Relaxed surfaces of DyRhZn (Pnma)

Miller indices refer to the conventional cell with roughly a = 6.9 Å, b = 4.0 Å, c = 8.1 Å. A slab's termination, or an adsorbate's site, needn't be the most stable one. Unless it was free, the lattice is the bulk crystal's, which may come from another functional.

A (102) slab (12 Dy, 12 Rh and 12 Zn atoms), relaxed in r2SCAN:
36
Lattice="3.9839 0 0 0 15.9842 0 0 0 25.711" pbc="T T F"
Zn 0.996 14.212 7.845
Dy 2.988 0.615 8.128
Zn 2.988 7.468 8.657
Dy 2.988 4.167 8.836
Rh 0.996 2.053 9.327
Rh 2.988 14.003 9.314
Rh 0.996 6.044 9.46
Rh 2.988 9.916 9.516
Dy 0.996 11.878 9.925
Zn 0.996 8.571 10.287
Dy 0.996 15.454 10.829
Zn 2.988 1.927 11.068
Zn 0.996 4.051 11.145
Dy 2.988 6.476 11.476
Zn 2.988 13.394 11.895
Dy 2.988 10.003 12.238
Rh 2.988 3.934 12.782
Rh 0.996 12.024 12.829
Rh 0.996 8.002 12.929
Rh 2.988 15.896 12.882
Dy 0.996 1.933 13.473
Zn 0.996 14.526 13.816
Dy 0.996 5.46 14.235
Zn 2.988 7.885 14.566
Zn 0.996 10.009 14.643
Dy 2.988 12.466 14.882
Zn 2.988 3.365 15.423
Dy 2.988 0.058 15.786
Rh 0.996 2.02 16.195
Rh 2.988 5.892 16.251
Rh 2.988 9.883 16.384
Rh 0.996 13.917 16.397
Dy 0.996 7.769 16.875
Zn 0.996 4.468 17.054
Dy 0.996 11.321 17.583
Zn 2.988 13.708 17.866

A (102) slab with S added as an adsorbate (24 Dy, 24 Rh, 1 S and 24 Zn atoms), relaxed in r2SCAN with the first 40 atoms held:
73
Lattice="7.9678 0 0 0 15.9842 0 0 0 25.711" pbc="T T F"
Zn 0.996 14.212 6.595
Zn 4.98 14.212 6.595
Dy 2.988 0.615 6.878
Dy 6.972 0.615 6.878
Zn 2.988 7.468 7.407
Zn 6.972 7.468 7.407
Dy 2.988 4.167 7.586
Dy 6.972 4.167 7.586
Rh 0.996 2.053 8.077
Rh 4.98 2.053 8.077
Rh 2.988 14.003 8.064
Rh 6.972 14.003 8.064
Rh 0.996 6.044 8.21
Rh 4.98 6.044 8.21
Rh 2.988 9.916 8.266
Rh 6.972 9.916 8.266
Dy 0.996 11.878 8.675
Dy 4.98 11.878 8.675
Zn 0.996 8.571 9.037
Zn 4.98 8.571 9.037
Dy 0.996 15.454 9.579
Dy 4.98 15.454 9.579
Zn 2.988 1.927 9.818
Zn 6.972 1.927 9.818
Zn 0.996 4.051 9.895
Zn 4.98 4.051 9.895
Dy 2.988 6.476 10.226
Dy 6.972 6.476 10.226
Zn 2.988 13.394 10.645
Zn 6.972 13.394 10.645
Dy 2.988 10.003 10.988
Dy 6.972 10.003 10.988
Rh 2.988 3.934 11.532
Rh 6.972 3.934 11.532
Rh 0.996 12.024 11.579
Rh 4.98 12.024 11.579
Rh 2.988 15.896 11.632
Rh 6.972 15.896 11.632
Rh 0.996 8.002 11.679
Rh 4.98 8.002 11.679
Dy 0.998 1.92 12.228
Dy 4.977 1.92 12.228
Zn 1.007 14.524 12.573
Zn 4.969 14.524 12.573
Dy 1.015 5.449 12.988
Dy 4.961 5.449 12.988
Zn 6.972 7.831 13.287
Zn 2.988 7.879 13.354
Zn 1.037 10.013 13.359
Zn 4.938 10.013 13.359
Dy 6.972 12.47 13.614
Dy 2.988 12.44 13.666
Zn 6.972 3.335 14.167
Zn 2.988 3.356 14.187
Dy 6.972 0.04 14.546
Dy 2.988 0.039 14.562
Rh 0.996 2.012 14.945
Rh 4.98 2.012 14.945
Rh 6.972 9.91 14.886
Rh 2.988 5.901 15.016
Rh 6.972 5.856 14.972
Rh 1.001 13.894 15.146
Rh 4.975 13.894 15.146
Rh 2.988 9.824 15.151
Dy 0.907 7.773 15.745
Dy 5.069 7.773 15.745
Zn 1.005 4.467 15.805
Zn 4.971 4.467 15.805
Dy 0.964 11.227 16.387
Dy 5.012 11.227 16.387
Zn 2.988 13.598 16.604
Zn 6.972 13.646 16.591
S 6.972 9.363 17.293
